Relaxed structures: Ba(110) on LaScO3(100) (orthorhombic perovskite structure)

The metal film is strained to fit the substrate, and the learned potential PET-MAD placed it. DFT then relaxed the substrate's upper half and the film's two nearest planes, with the rest of the film rigid.

The strained film alone (32 Ba atoms), relaxed in r2SCAN+rVV10:
32
Lattice="-8.0714 5.6646 0 -8.0714 -11.3291 0 0 0 34.7072" pbc="T T F"
Ba -8.094 -9.012 18.676
Ba -12.101 -6.175 18.669
Ba -8.073 -4.751 18.66
Ba -4.036 -3.344 18.684
Ba -12.121 -1.928 18.668
Ba -8.087 -0.512 18.681
Ba -4.054 0.896 18.658
Ba -8.075 3.737 18.666
Ba -6.071 -6.185 22.147
Ba -14.14 -4.772 22.145
Ba -2.033 -0.521 22.149
Ba -6.069 2.305 22.147
Ba -10.107 -7.604 22.158
Ba -10.106 -3.358 22.151
Ba -6.07 -1.941 22.156
Ba -10.106 0.891 22.161
Ba -8.101 -9.046 25.741
Ba -12.137 -6.214 25.741
Ba -8.101 -4.798 25.741
Ba -4.065 -3.382 25.741
Ba -12.137 -1.966 25.741
Ba -8.101 -0.549 25.741
Ba -4.065 0.867 25.741
Ba -8.101 3.699 25.741
Ba -10.119 -7.63 29.283
Ba -6.083 -6.214 29.283
Ba -14.155 -4.798 29.283
Ba -10.119 -3.382 29.283
Ba -6.083 -1.966 29.283
Ba -2.048 -0.549 29.283
Ba -10.119 0.867 29.283
Ba -6.083 2.283 29.283

The substrate's slab alone (24 La, 72 O and 24 Sc atoms), relaxed in r2SCAN+rVV10:
120
Lattice="-8.0714 5.6646 0 -8.0714 -11.3291 0 0 0 34.7072" pbc="T T F"
O -7.952 -10.438 5.5
O -12.227 -4.773 5.501
O -7.952 -4.773 5.5
O -4.155 -4.773 5.501
O -7.952 0.891 5.5
O -4.155 0.891 5.501
O -6.054 -7.992 6.114
O -6.054 -2.327 6.114
O -6.054 3.338 6.114
La -10.09 -5.555 6.211
La -10.09 0.109 6.211
La -2.018 0.109 6.211
Sc -7.97 -8.661 6.434
Sc -12.209 -2.997 6.433
Sc -7.97 -2.997 6.434
Sc -4.138 -2.997 6.433
Sc -7.97 2.668 6.434
Sc -4.138 2.668 6.433
O -10.089 -8.872 6.499
La -14.126 -5.694 6.536
La -6.055 -5.694 6.536
O -10.089 -3.208 6.499
La -6.055 -0.03 6.536
O -10.089 2.457 6.499
O -11.725 -6.863 7.526
O -8.454 -6.863 7.526
O -11.725 -1.199 7.526
O -8.454 -1.199 7.526
O -3.653 -1.199 7.526
O -8.454 4.466 7.526
O -7.659 -9.612 8.153
O -12.518 -3.946 8.154
O -7.659 -3.947 8.153
O -4.447 -3.946 8.154
O -7.659 1.717 8.153
O -4.447 1.719 8.154
La -10.09 -8.396 8.971
La -10.09 -2.731 8.971
La -2.019 -2.731 8.971
O -14.125 -6.23 9.076
O -6.054 -6.23 9.076
O -6.054 -0.566 9.076
Sc -12.13 -5.694 9.233
Sc -8.049 -5.694 9.234
Sc -4.059 -5.694 9.233
Sc -8.049 -0.029 9.234
Sc -4.059 -0.029 9.233
Sc -8.049 5.635 9.234
O -10.089 -5.135 9.326
O -10.089 0.529 9.326
O -2.018 0.529 9.326
La -14.125 -2.891 9.602
La -6.054 -2.891 9.602
La -6.054 2.773 9.602
O -11.69 -7.339 10.446
O -8.489 -7.339 10.446
O -11.69 -1.675 10.446
O -8.489 -1.675 10.446
O -3.618 -1.675 10.446
O -8.489 3.99 10.446
O -7.654 -10.172 10.974
O -12.525 -4.507 10.974
O -7.654 -4.507 10.974
O -4.453 -4.507 10.974
O -7.654 1.158 10.974
O -4.453 1.158 10.974
La -10.09 -5.723 11.819
La -10.09 -0.059 11.819
La -2.019 -0.059 11.819
O -6.054 -7.968 12.096
O -6.054 -2.303 12.096
O -6.054 3.361 12.096
Sc -8.095 -8.526 12.186
Sc -12.085 -2.862 12.186
Sc -8.095 -2.862 12.186
Sc -4.013 -2.862 12.186
Sc -8.095 2.803 12.186
Sc -4.014 2.803 12.186
O -10.09 -9.062 12.344
O -10.09 -3.398 12.344
O -10.09 2.267 12.344
La -14.125 -5.563 12.449
La -6.053 -5.563 12.449
La -6.053 0.101 12.449
O -11.697 -6.778 13.266
O -8.485 -6.78 13.267
O -11.697 -1.114 13.266
O -8.485 -1.116 13.267
O -3.626 -1.114 13.266
O -8.485 4.549 13.267
O -7.69 -9.697 13.892
O -12.49 -4.032 13.892
O -7.69 -4.032 13.892
O -4.419 -4.032 13.892
O -7.69 1.632 13.892
O -4.419 1.633 13.892
La -10.089 -8.527 14.883
O -14.126 -6.039 14.921
O -6.054 -6.039 14.921
La -10.089 -2.862 14.883
O -6.054 -0.375 14.921
La -10.089 2.802 14.883
Sc -12.006 -5.83 14.986
Sc -8.174 -5.83 14.986
Sc -12.006 -0.165 14.986
Sc -8.174 -0.165 14.986
Sc -3.935 -0.165 14.986
Sc -8.174 5.5 14.986
La -6.054 -8.388 15.206
La -6.054 -2.723 15.206
La -6.054 2.941 15.206
O -10.09 -5.16 15.306
O -10.09 0.505 15.306
O -2.018 0.505 15.306
O -11.988 -7.606 15.918
O -8.191 -7.606 15.918
O -11.988 -1.942 15.918
O -8.191 -1.942 15.918
O -3.917 -1.942 15.918
O -8.191 3.723 15.918

The strained film alone (32 Ba atoms), relaxed in r2SCAN+rVV10:
32
Lattice="-8.0714 5.6646 0 -8.0714 -11.3291 0 0 0 34.7072" pbc="T T F"
Ba -8.628 -9.22 18.175
Ba -12.664 -6.387 18.175
Ba -8.628 -4.971 18.175
Ba -4.593 -3.555 18.175
Ba -12.664 -2.139 18.175
Ba -8.628 -0.723 18.175
Ba -4.593 0.693 18.175
Ba -8.628 3.526 18.175
Ba -10.632 -7.779 21.641
Ba -6.597 -6.363 21.641
Ba -14.668 -4.947 21.641
Ba -10.632 -3.53 21.641
Ba -6.597 -2.114 21.641
Ba -2.561 -0.698 21.641
Ba -10.632 0.718 21.641
Ba -6.597 2.134 21.641
Ba -8.619 -9.198 25.255
Ba -12.654 -6.366 25.255
Ba -8.619 -4.949 25.255
Ba -4.583 -3.533 25.255
Ba -12.654 -2.117 25.255
Ba -8.619 -0.701 25.255
Ba -4.583 0.715 25.255
Ba -8.619 3.547 25.255
Ba -10.637 -7.782 28.797
Ba -6.601 -6.366 28.797
Ba -14.672 -4.949 28.797
Ba -10.637 -3.533 28.797
Ba -6.601 -2.117 28.797
Ba -2.565 -0.701 28.797
Ba -10.637 0.715 28.797
Ba -6.601 2.131 28.797
